Relaxed surfaces of La3B2Co4Si2Br (P4/mmm)

Miller indices refer to the conventional cell with roughly a = 3.7 Å, c = 15.1 Å. A slab's termination, or an adsorbate's site, needn't be the most stable one. Unless it was free, the lattice is the bulk crystal's, which may come from another functional.

A (001) slab (4 B, 2 Br, 8 Co, 6 La and 4 Si atoms), relaxed in r2SCAN with the first 14 atoms held:
24
Lattice="5.2414 0 0 0 5.2414 0 0 0 30.9535" pbc="T T F"
Co 1.31 1.31 12.992
Co 3.931 1.31 12.992
Co 1.31 3.931 12.992
Co 3.931 3.931 12.992
B 2.621 0 13.729
B 0 2.621 13.729
La 0 0 15.477
La 2.621 2.621 15.477
B 2.621 0 17.224
B 0 2.621 17.224
Co 1.31 1.31 17.962
Co 3.931 1.31 17.962
Co 1.31 3.931 17.962
Co 3.931 3.931 17.962
Br 0 0 8.117
La 2.621 0 10.255
La 0 2.621 10.255
Si 2.621 2.621 11.729
Si 0 0 11.783
Si 0 0 19.225
Si 2.621 2.621 19.171
La 2.621 0 20.698
La 0 2.621 20.698
Br 2.621 2.621 22.836

A (102) slab (8 B, 4 Br, 16 Co, 12 La and 8 Si atoms), relaxed in r2SCAN with the first 18 atoms held:
48
Lattice="3.7062 0 0 0 17.0132 0 0 0 28.8919" pbc="T T F"
La 1.853 6.661 12.17
Co 0 15.213 12.193
Br 0 3.662 12.778
La 0 12.169 12.778
La 1.853 0.664 13.385
Co 0 9.125 13.363
B 1.853 9.789 13.685
Co 1.853 14.406 13.861
Si 0 15.52 14.4
Si 0 7.203 14.492
Co 1.853 8.317 15.031
B 1.853 12.934 15.207
La 1.853 5.046 15.506
Co 0 13.598 15.529
Br 0 2.047 16.114
La 0 10.554 16.114
Co 0 7.51 16.699
La 1.853 16.062 16.721
Si 0 11.106 7.677
La 1.853 8.954 8.633
Co 1.853 11.72 8.637
B 1.853 16.193 8.604
Br 0 4.234 8.824
Co 0 16.587 8.949
La 1.853 1.807 9.233
La 0 13.835 9.206
Co 0 10.767 10.096
B 1.853 11.378 10.501
Co 1.853 16.005 10.563
Si 0 0.149 11.1
Si 0 8.756 11.123
Co 1.853 9.872 11.704
B 1.853 14.535 11.886
B 1.853 8.188 17.005
Co 1.853 12.851 17.188
Si 0 5.561 17.792
Si 0 13.967 17.769
Co 1.853 6.718 18.329
B 1.853 11.345 18.391
Co 0 11.956 18.796
La 1.853 3.903 19.659
La 0 8.888 19.686
Co 0 6.136 19.943
Br 0 1.476 20.068
B 1.853 6.53 20.288
Co 1.853 11.003 20.255
La 1.853 13.769 20.259
Si 0 11.617 21.215

A (111) slab (8 B, 4 Br, 16 Co, 12 La and 8 Si atoms), relaxed in r2SCAN with the first 18 atoms held:
48
Lattice="5.2414 0 0 2.6207 15.5361 0 0 0 25.6394" pbc="T T F"
B 5.241 0.396 10.993
Si 2.621 2.343 11.326
La 5.241 3.822 11.579
Co 3.931 11.54 11.57
Co 6.552 11.54 11.57
Br 2.621 6.221 11.99
Co 1.31 0.902 12.409
Co 3.931 0.902 12.409
La 5.241 8.62 12.4
Si 2.621 10.098 12.653
B 5.241 12.045 12.986
La 2.621 13.768 13.281
B 5.241 15.49 13.576
Si 5.241 1.901 13.909
La 2.621 3.38 14.162
Co 3.931 11.097 14.154
Co 6.552 11.097 14.154
Br 5.241 5.779 14.573
La 2.621 14.663 7.93
Si 5.241 2.235 8.35
B 5.241 13.893 8.383
La 2.621 3.618 8.543
B 2.621 0.046 8.747
La 2.621 10.237 8.782
Br 5.241 5.731 9.059
Co 4.031 12.43 9.132
Co 6.452 12.43 9.132
Co 1.33 1.209 9.766
Co 3.912 1.209 9.766
Si 5.241 10.669 9.99
B 2.621 12.581 10.482
La 5.241 14.198 11.046
Co 1.322 0.458 14.96
Co 3.919 0.458 14.96
La 2.621 8.461 15.389
Si 5.241 9.797 15.442
B 2.621 11.685 15.439
B 2.621 15.056 16.055
Si 2.621 1.468 16.469
La 5.241 13.322 16.549
Co 3.843 10.956 16.721
Co 6.64 10.956 16.721
La 5.241 2.298 17.285
Co 1.234 0.043 17.45
Co 4.007 0.043 17.45
Br 2.621 6.949 18.055
La 5.241 9.119 18.479
Si 2.621 10.626 18.518

A (211) slab (14 B, 7 Br, 28 Co, 21 La and 14 Si atoms), relaxed in r2SCAN with the first 32 atoms held:
84
Lattice="8.2874 0 0 -3.315 15.4029 0 0 0 27.3137" pbc="T T F"
La 6.63 0.535 11.516
La 0.829 5.817 11.778
Co -0.829 13.468 11.784
Si 3.315 12.237 11.917
Co 4.972 3.095 12.073
B 0.829 2.362 12.152
Br 3.315 8.326 12.34
B -2.486 14.29 12.528
Co 1.657 13.557 12.608
Si 3.315 4.415 12.764
Co 7.459 3.184 12.897
La 5.801 10.835 12.902
La 3.315 0.713 13.164
La 5.801 5.995 13.426
Co 4.144 13.646 13.432
Si 0 12.415 13.565
Co 1.657 3.273 13.721
B 5.801 2.54 13.8
Br 0 8.504 13.988
B 2.486 14.468 14.176
Co -1.657 13.735 14.256
Si 0 4.593 14.411
Co 4.144 3.362 14.545
La 2.486 11.013 14.55
La 0 0.892 14.812
La 2.486 6.173 15.074
Co 0.829 13.824 15.079
Si 4.972 12.594 15.213
B 2.486 2.718 15.448
Co 6.63 3.451 15.369
Br 4.972 8.682 15.636
B -0.829 14.647 15.824
La 6.36 0.079 7.51
Si 4.968 2.93 7.491
La -0.613 4.069 7.556
Co 0.851 2.34 8.134
Si 1.716 12.679 8.116
Br 4.218 8.242 8.42
La 4.4 11.433 8.425
Co -2.456 13.377 8.601
Co 3.356 2.674 8.911
B 7.538 1.803 9.108
Si 1.668 4.01 9.438
Co 0.07 13.22 9.42
B 4.227 14.106 9.414
La 1.811 0.293 9.603
Co 5.834 2.678 9.594
La 4.225 5.354 9.661
Br -0.079 8.077 9.908
Co 2.528 13.4 10.11
Si -1.639 12.063 10.239
Co 0.015 2.915 10.47
B 4.141 2.219 10.584
La 0.933 10.811 10.777
B 0.842 14.064 10.943
Co 4.997 13.368 11.002
Si 6.616 4.244 11.073
Co 2.471 3.01 11.283
Co 3.299 13.858 15.877
La 5.015 1.036 16.167
Co 0.842 3.534 16.226
Si 4.923 4.681 16.175
La -0.78 11.267 16.419
Co -2.475 14.013 16.752
B 7.461 2.774 16.964
Si 1.594 12.9 16.977
Co 3.282 3.403 17.071
La -0.818 6.05 17.243
Br 1.176 8.66 17.252
B 4.146 14.867 17.323
Co -0.033 14.374 17.552
Co 5.693 3.34 17.837
Si 1.691 4.517 18.082
La 4.181 11.921 18.215
Co 2.36 14.624 18.247
La 1.416 1.231 18.403
B 4.157 2.179 18.43
Co -0.363 3.798 18.47
B 4.139 0.519 18.634
Si -1.576 13.319 18.764
Co 4.646 14.177 19.025
La 4.444 4.815 19.382
Br 5.921 7.443 19.522
La 1.177 13.732 20.095

A (214) slab (14 B, 7 Br, 28 Co, 21 La and 14 Si atoms), relaxed in r2SCAN with the first 34 atoms held:
84
Lattice="8.2874 0 0 3.315 16.6871 0 0 0 25.8338" pbc="T T F"
Co 1.657 5.244 11.169
La 7.459 13.541 11.189
B 0.829 0.701 11.33
La 3.315 2.634 11.396
Si 8.287 6.709 11.438
Br 4.972 10.978 11.396
Si 9.945 15.246 11.354
B 5.801 4.567 11.462
Co 4.972 0.024 11.623
La 2.486 8.415 11.602
Co 4.144 5.573 11.93
Co 7.459 0.354 12.383
Co 6.63 5.902 12.69
La 4.144 14.199 12.71
B 5.801 1.36 12.851
La 8.287 3.293 12.917
Br 9.945 11.636 12.917
Si 6.63 15.905 12.875
B 2.486 5.226 12.983
Si 4.972 7.368 12.959
Co 1.657 0.683 13.144
La 7.459 9.073 13.123
Co 9.116 6.232 13.451
Co 4.144 1.012 13.904
Co 3.315 6.561 14.211
La 9.116 14.858 14.231
B 2.486 2.018 14.372
La 4.972 3.951 14.438
Br 6.63 12.295 14.438
Si 3.315 16.563 14.396
B 7.459 5.884 14.504
Si 1.657 8.026 14.48
La 4.144 9.732 14.645
Co 6.63 1.342 14.665
Br 4.324 10.984 7.333
La 6.423 13.217 7.326
Si 8.763 15.079 7.446
La 9.414 5.714 7.794
Co 4.06 15.226 7.858
La 1.986 1.106 8.085
Si 6.611 4.888 8.235
B 10.654 15.981 8.322
Co 8.486 3.648 8.354
Co 6.832 15.654 8.537
La 2.644 13.279 8.595
B 4.161 3.163 8.799
Br 8.29 11.348 9.049
Co 2.582 4.07 9.097
Co 9.101 15.899 9.412
La 6.69 1.97 9.67
Co 4.965 4.581 9.674
Si 5.138 14.666 9.7
La 5.885 7.435 9.841
B 4.153 0.222 9.914
Si 3.305 6.071 9.898
B 0.869 3.832 10.126
Co 3.326 16.039 10.104
Co 7.468 4.882 10.398
Co 5.809 16.423 10.854
Co 5.793 6.849 14.979
Co 0.819 1.703 15.436
B 7.419 2.754 15.707
Co 8.276 7.233 15.729
Si 4.982 0.515 15.936
B 4.134 6.363 15.919
La 5.717 15.837 15.993
Si 6.464 8.606 16.134
Co 3.322 2.004 16.16
La 1.598 4.615 16.164
Co 2.501 7.373 16.422
Co 5.706 2.515 16.737
Br 3.313 11.925 16.785
B 4.126 3.423 17.035
La 8.959 9.993 17.239
Co 4.771 7.619 17.297
Co 8.089 2.938 17.48
B 9.236 7.292 17.512
Si 1.676 1.697 17.599
La 6.301 5.48 17.749
La 7.16 0.871 18.04
Co 7.542 8.046 17.975
Si 2.84 8.193 18.388
La 5.179 10.055 18.508
Br 7.278 12.289 18.501

A (212) slab (14 B, 7 Br, 28 Co, 21 La and 14 Si atoms), relaxed in r2SCAN with the first 34 atoms held:
84
Lattice="8.2874 0 0 1.6575 15.6682 0 0 0 27.4831" pbc="T T F"
La 5.801 6.683 11.553
Co 6.63 14.467 11.563
La 3.315 1.403 11.848
Br 8.287 9.237 11.848
Co 1.657 4.007 12.132
La 2.486 11.791 12.143
B 5.801 3.286 12.288
Co 9.116 14.642 12.373
Si 4.972 13.432 12.635
Si 8.287 5.392 12.68
Co 4.144 4.182 12.942
B 7.459 15.538 13.027
La 2.486 7.033 13.173
Co 3.315 14.818 13.183
La 8.287 1.753 13.468
Br 4.972 9.587 13.468
Co 6.63 4.357 13.752
La 7.459 12.142 13.763
B 2.486 3.637 13.908
Co 5.801 14.993 13.993
Si 4.972 5.743 14.3
Si 1.657 13.783 14.255
B 2.486 0.221 14.647
Co 0.829 4.533 14.562
La 7.459 7.384 14.792
Co 8.287 15.168 14.803
La 4.972 2.104 15.087
Br 1.657 9.938 15.087
Co 3.315 4.708 15.372
La 4.144 12.492 15.382
B 7.459 3.987 15.528
Co 2.486 15.344 15.613
Si 1.657 6.093 15.92
Si 6.63 14.134 15.875
La 4.323 4.636 7.597
Si 1.459 4.117 7.697
Br 7.699 9.756 8.052
La 1.424 12.081 8.333
La 1.869 1.096 8.414
Co 5.881 2.977 8.364
Si 3.812 13.725 8.788
Co 8.266 3.286 9.031
B 4.186 2.521 9.237
Co 7.271 13.946 9.162
Si 6.663 4.776 9.455
La 5.989 11.908 9.62
Co 2.509 3.452 9.697
Br 3.285 9.89 9.724
La 0.891 6.288 9.786
B 5.638 14.757 9.792
Co 1.869 14.285 9.927
La 6.58 0.9 10.057
Co 4.974 3.697 10.553
B 0.818 2.897 10.722
Si 8.426 13.184 10.876
Co 4.104 14.406 10.854
Si 3.301 5.1 11.038
Co 7.447 3.831 11.342
B 2.477 15.298 11.499
B 7.443 0.586 16.236
Co 5.822 4.874 16.199
La 1.736 2.395 16.364
Co 4.945 15.472 16.389
Br 6.235 10.165 16.715
La 4.188 7.55 16.897
B 4.165 4.167 17.009
Co 8.289 4.86 17.051
Co 5.773 0.092 17.232
La 9.062 13.079 17.221
B 4.095 1.068 17.647
Si 3.23 14.621 17.597
Co 2.394 4.868 17.769
Si 6.667 6.123 17.878
Co 8.273 0.511 18.012
Co 4.607 5.421 18.351
B 0.9 3.767 18.508
Co 2.391 0.804 18.594
La 6.435 2.885 18.569
B 0.833 2.058 18.815
Br 2.582 9.277 18.928
La 1.148 6.586 19.063
La 5.714 14.075 19.15
Si 8.367 15.349 19.302
Co 4.666 0.653 19.431

A (103) slab (8 B, 4 Br, 16 Co, 12 La and 8 Si atoms), relaxed in r2SCAN with the first 19 atoms held:
48
Lattice="3.7062 0 0 0 18.9243 0 0 0 29.0118" pbc="T T F"
Si 0 15.404 12.195
B 1.853 12.717 12.534
Co 0 7.115 13.046
La 0 10.214 13.006
Co 0 13.314 12.967
B 1.853 7.711 13.479
Si 0 5.024 13.818
La 1.853 2.722 14.436
Co 1.853 6.026 14.545
Co 1.853 12.225 14.466
Br 0 18.587 14.506
La 1.853 15.529 14.575
Si 0 13.227 15.194
B 1.853 10.539 15.533
Co 0 4.937 16.045
La 0 8.037 16.005
Co 0 11.136 15.966
B 1.853 5.534 16.478
Si 0 2.846 16.817
Si 0 10.229 7.865
La 1.853 7.928 8.365
Co 1.853 10.619 8.937
B 1.853 15.271 9.636
La 0 12.627 9.867
Co 0 15.57 10.037
Co 0 9.338 10.142
B 1.853 9.856 10.666
Si 0 7.146 10.768
La 1.853 17.592 11.094
Br 0 1.763 11.26
La 1.853 4.875 11.429
Co 1.853 8.143 11.543
Co 1.853 14.419 11.454
Co 1.853 10.023 17.441
Co 1.853 3.862 17.541
La 1.853 13.29 17.757
Br 0 17.117 18.071
La 1.853 0.779 18.188
Si 0 10.963 18.167
B 1.853 8.333 18.405
Co 0 8.867 18.891
Co 0 2.918 19.014
La 0 5.767 19.248
B 1.853 3.24 19.414
Co 1.853 7.774 20.206
Br 0 13.352 20.635
La 1.853 10.643 20.696
Si 0 8.278 21.211

A (103) slab (12 B, 6 Br, 24 Co, 18 La and 12 Si atoms), relaxed in r2SCAN with the first 19 atoms held:
72
Lattice="3.7062 0 0 0 18.9243 0 0 0 35.01" pbc="T T F"
Si 0 13.227 15.194
B 1.853 10.539 15.533
Co 0 4.937 16.045
La 0 8.037 16.005
Co 0 11.136 15.966
B 1.853 5.534 16.478
Si 0 2.846 16.817
La 1.853 0.544 17.436
Co 1.853 3.848 17.545
Co 1.853 10.047 17.465
Br 0 16.41 17.505
La 1.853 13.351 17.574
Si 0 11.049 18.193
B 1.853 8.362 18.532
Co 0 2.759 19.044
La 0 5.859 19.005
Co 0 8.959 18.965
B 1.853 3.356 19.477
Si 0 0.669 19.816
Si 0 10.262 7.894
La 1.853 7.961 8.356
Co 1.853 10.646 8.97
B 1.853 15.167 9.704
La 0 12.641 9.891
Co 0 15.532 10.136
Co 0 9.361 10.167
Si 0 7.159 10.728
B 1.853 9.865 10.694
La 1.853 17.55 10.911
Br 0 1.483 11.317
La 1.853 4.905 11.437
Co 1.853 8.134 11.543
Co 1.853 14.513 11.558
Si 0 15.511 12.353
B 1.853 12.775 12.552
Co 0 7.024 12.991
La 0 10.231 13.046
Co 0 13.352 12.973
B 1.853 7.624 13.456
Si 0 4.938 13.814
La 1.853 2.608 14.409
Co 1.853 5.96 14.525
Co 1.853 12.243 14.466
La 1.853 15.648 14.655
Br 0 18.625 14.719
Br 0 14.233 20.251
La 1.853 17.166 20.394
Co 1.853 1.651 20.541
Co 1.853 7.939 20.484
La 1.853 11.281 20.611
Si 0 8.955 21.228
B 1.853 6.213 21.446
La 0 3.64 21.93
Co 0 6.812 21.896
Co 0 0.551 22.043
B 1.853 1.144 22.465
Si 0 17.329 22.705
Co 1.853 5.671 23.359
Co 1.853 18.354 23.47
La 1.853 8.957 23.74
Br 0 12.65 23.672
Si 0 6.602 24.089
La 1.853 15.345 24.217
B 1.853 3.983 24.324
Co 0 4.501 24.804
Co 0 17.42 24.924
La 0 1.37 25.19
B 1.853 17.794 25.345
Co 1.853 3.4 26.115
La 1.853 6.252 26.624
Br 0 8.978 26.599
Si 0 3.896 27.123

A (203) slab (12 B, 6 Br, 24 Co, 18 La and 12 Si atoms), relaxed in r2SCAN with the first 31 atoms held:
72
Lattice="3.7062 0 0 0 32.5828 0 0 0 27.402" pbc="T T F"
Si 0 25.289 11.816
B 1.853 31.064 11.94
Br 0 4.668 12.215
Co 0 10.161 12.238
Co 1.853 15.465 12.192
Co 1.853 26.453 12.238
Co 0 31.757 12.192
B 1.853 10.855 12.49
Si 0 16.629 12.614
La 1.853 23.247 13.046
La 1.853 1.747 13.126
La 0 28.789 13.086
Si 0 8.365 13.557
B 1.853 14.14 13.682
Co 0 14.833 13.934
Co 1.853 31.124 13.934
Co 1.853 9.529 13.98
Br 0 20.327 13.957
Co 0 25.82 13.98
B 1.853 26.514 14.232
Si 0 32.288 14.356
La 1.853 6.323 14.788
La 0 11.865 14.828
La 1.853 17.406 14.868
Si 0 24.025 15.299
B 1.853 29.799 15.424
Br 0 3.403 15.699
Co 0 8.897 15.722
Co 1.853 14.201 15.676
Co 1.853 25.188 15.722
Co 0 30.492 15.676
La 1.853 10.069 7.584
Si 0 27.215 8.112
Br 0 4.925 8.436
B 1.853 32.387 8.508
Co 0 0.234 8.815
La 1.853 2.475 8.891
Co 0 11.308 8.973
Co 1.853 27.937 8.988
B 1.853 12.025 9.205
La 1.853 25.182 9.301
La 0 30.098 9.357
Br 0 20.498 9.867
Si 0 9.378 10.104
B 1.853 15.419 10.262
Co 1.853 10.602 10.525
Co 0 15.943 10.521
Co 1.853 32.394 10.481
La 1.853 18.148 10.608
Co 0 27.163 10.551
Si 0 1.006 10.903
B 1.853 27.82 10.878
La 1.853 7.365 11.225
La 0 13.127 11.247
B 1.853 9.582 15.908
Si 0 15.373 16.162
La 1.853 0.094 16.807
La 0 27.592 16.865
B 1.853 12.779 16.952
Si 0 7.218 17.283
Co 1.853 8.326 17.326
Co 0 13.403 17.332
La 1.853 22.566 17.32
Co 1.853 29.811 17.293
Co 0 24.86 17.373
B 1.853 25.272 17.68
Br 0 20.271 18.096
Si 0 30.623 18.07
La 0 10.155 18.494
La 1.853 15.198 18.708
Co 1.853 12.364 18.779
Si 0 13.06 19.704

A (203) slab (18 B, 9 Br, 36 Co, 27 La and 18 Si atoms), relaxed in r2SCAN with the first 28 atoms held:
108
Lattice="3.7062 0 0 0 32.5828 0 0 0 32.6277" pbc="T T F"
Si 0 32.288 14.356
La 1.853 6.323 14.788
La 0 11.865 14.828
La 1.853 17.406 14.868
Si 0 24.025 15.299
B 1.853 29.799 15.424
Br 0 3.403 15.699
Co 0 8.897 15.722
Co 1.853 14.201 15.676
Co 1.853 25.188 15.722
Co 0 30.492 15.676
B 1.853 9.59 15.973
Si 0 15.364 16.098
La 1.853 21.982 16.529
La 1.853 0.483 16.61
La 0 27.524 16.57
Si 0 7.101 17.041
B 1.853 12.875 17.166
Co 0 13.568 17.418
Br 0 19.062 17.441
Co 1.853 29.86 17.418
Co 1.853 8.264 17.464
Co 0 24.556 17.464
B 1.853 25.249 17.715
Si 0 31.023 17.84
La 1.853 5.059 18.271
La 0 10.6 18.312
La 1.853 16.142 18.352
La 1.853 10.1 7.588
Si 0 27.292 8.152
B 1.853 32.479 8.555
Co 0 0.347 8.865
Br 0 5.164 8.86
La 1.853 2.548 9.011
Co 0 11.325 8.996
Co 1.853 27.989 9.056
B 1.853 12.035 9.242
La 1.853 25.225 9.269
La 0 30.155 9.398
Si 0 9.371 10.089
B 1.853 15.459 10.329
Br 0 20.706 10.306
Co 1.853 10.596 10.536
Co 1.853 32.445 10.518
Co 0 16.003 10.588
Co 0 27.139 10.584
La 1.853 18.169 10.66
B 1.853 27.774 10.936
Si 0 1.055 10.979
La 1.853 7.324 11.176
La 0 13.153 11.265
Si 0 25.205 11.769
B 1.853 31.074 11.956
Co 0 10.12 12.225
Co 0 31.759 12.194
Co 1.853 15.527 12.257
Co 1.853 26.375 12.254
Br 0 4.729 12.497
B 1.853 10.825 12.5
Si 0 16.708 12.685
La 1.853 23.157 12.966
La 0 28.81 13.118
La 1.853 1.875 13.15
Si 0 8.349 13.528
B 1.853 14.138 13.683
Co 0 14.834 13.934
Co 1.853 31.135 13.936
Co 1.853 9.502 13.979
Co 0 25.782 13.955
Br 0 20.485 14.127
B 1.853 26.488 14.228
Si 0 22.714 18.831
B 1.853 28.575 18.919
Br 0 2.029 18.988
Co 1.853 12.977 19.137
Co 0 7.653 19.21
Co 1.853 23.909 19.165
Co 0 29.287 19.195
B 1.853 8.343 19.444
Si 0 14.139 19.6
La 0 26.309 19.988
La 1.853 31.912 20.157
Si 0 5.804 20.474
B 1.853 11.609 20.498
La 1.853 20.717 20.621
Co 0 12.254 20.83
Co 1.853 7.006 20.905
Br 0 18.061 20.884
Co 0 23.457 20.939
Co 1.853 28.71 20.891
B 1.853 24.139 21.079
Si 0 29.875 21.385
La 0 9.313 22.04
La 1.853 14.286 22.074
B 1.853 27.291 22.182
Co 1.853 11.49 22.387
La 1.853 4.328 22.459
Co 0 27.921 22.548
Co 0 6.567 22.566
Co 1.853 23.041 22.615
Si 0 21.91 22.696
Br 0 1.818 22.813
B 1.853 7.002 22.872
Si 0 12.227 23.249
La 0 24.858 23.746
La 1.853 29.816 23.894
Co 1.853 26.99 24.048
Si 0 27.728 24.944

A (102) slab (8 B, 4 Br, 16 Co, 12 La and 8 Si atoms), relaxed in r2SCAN with the first 18 atoms held:
48
Lattice="3.7062 0 0 0 17.0132 0 0 0 28.8079" pbc="T T F"
Co 1.853 11.547 12.327
B 1.853 16.164 12.503
La 1.853 8.275 12.802
Co 0 16.828 12.824
Br 0 5.277 13.409
La 0 13.784 13.409
La 1.853 2.279 14.017
Co 0 10.74 13.995
B 1.853 11.403 14.316
Co 1.853 16.02 14.492
Si 0 0.121 15.031
Si 0 8.818 15.123
Co 1.853 9.932 15.663
B 1.853 14.549 15.839
La 1.853 6.661 16.138
Co 0 15.213 16.16
Br 0 3.662 16.745
La 0 12.169 16.745
Co 1.853 1.963 7.897
Si 0 3.097 7.922
Si 0 12.733 8.317
B 1.853 0.778 9.312
La 1.853 10.559 9.283
Co 1.853 13.357 9.255
Co 0 1.4 9.506
La 0 15.49 9.841
La 1.853 3.966 10.098
Br 0 6.681 10.145
Co 0 12.426 10.719
B 1.853 13.041 11.116
Co 1.853 0.635 11.21
Si 0 1.793 11.696
Si 0 10.425 11.765
Co 0 9.185 17.326
La 1.853 0.755 17.378
B 1.853 9.904 17.648
Co 1.853 14.468 17.825
Si 0 7.242 18.442
Si 0 15.641 18.379
Co 1.853 8.429 18.936
B 1.853 12.869 19.022
Co 0 13.573 19.34
La 0 10.656 20.026
La 1.853 5.785 20.48
Co 0 8.027 20.564
La 1.853 14.855 20.764
B 1.853 8.457 20.891
Br 0 3.416 20.954

A (101) slab (12 B, 6 Br, 24 Co, 18 La and 12 Si atoms), relaxed in r2SCAN with the first 26 atoms held:
72
Lattice="7.4125 0 0 0 15.7556 0 0 0 26.4467" pbc="T T F"
Br 0 6.57 11.422
Br 3.706 6.57 11.422
B 1.853 0.391 11.833
B 5.559 0.391 11.833
Co 0 1.107 12.007
Co 3.706 1.107 12.007
Si 0 10.394 12.348
Si 3.706 10.394 12.348
Co 1.853 11.597 12.639
Co 5.559 11.597 12.639
La 1.853 3.768 12.651
La 5.559 3.768 12.651
La 0 14.012 13.223
La 3.706 14.012 13.223
Co 1.853 0.672 13.808
Co 5.559 0.672 13.808
La 1.853 8.5 13.796
La 5.559 8.5 13.796
Si 0 1.875 14.099
Si 3.706 1.875 14.099
Co 0 11.161 14.44
Co 3.706 11.161 14.44
B 1.853 11.878 14.613
B 5.559 11.878 14.613
Br 0 5.698 15.024
Br 3.706 5.698 15.024
Br 0 6.026 7.221
La 1.843 3.732 8.187
La 5.569 3.732 8.187
B 1.831 1.106 8.319
B 5.581 1.106 8.319
Co 3.706 1.618 8.541
Co 0 1.742 8.536
Si 0 11.62 8.552
Si 3.706 11.604 8.551
Co 1.858 12.51 9.233
Co 5.554 12.51 9.233
La 3.706 14.746 9.342
La 0 14.731 9.383
La 1.842 9.684 9.955
La 5.57 9.684 9.955
Co 1.846 1.502 10.235
Co 5.566 1.502 10.235
Si 3.706 2.747 10.485
Si 0 2.77 10.509
Co 0 12.082 10.886
Co 3.706 12.078 10.884
B 1.854 12.771 11.105
B 5.559 12.771 11.105
B 1.852 15.253 15.341
B 5.56 15.253 15.341
Co 0 0.191 15.563
Co 3.706 0.187 15.56
Si 3.706 9.498 15.938
Si 0 9.522 15.962
Co 1.86 10.767 16.212
Co 5.553 10.767 16.212
La 1.864 2.584 16.491
La 5.549 2.584 16.491
La 0 13.278 17.105
La 3.706 13.293 17.063
Co 1.848 15.514 17.214
Co 5.564 15.514 17.214
Si 3.706 0.648 17.895
Si 0 0.664 17.896
Co 3.706 10.526 17.911
Co 0 10.65 17.906
B 1.875 11.162 18.128
B 5.537 11.162 18.128
La 1.863 8.537 18.26
La 5.549 8.537 18.26
Br 3.706 6.243 19.226
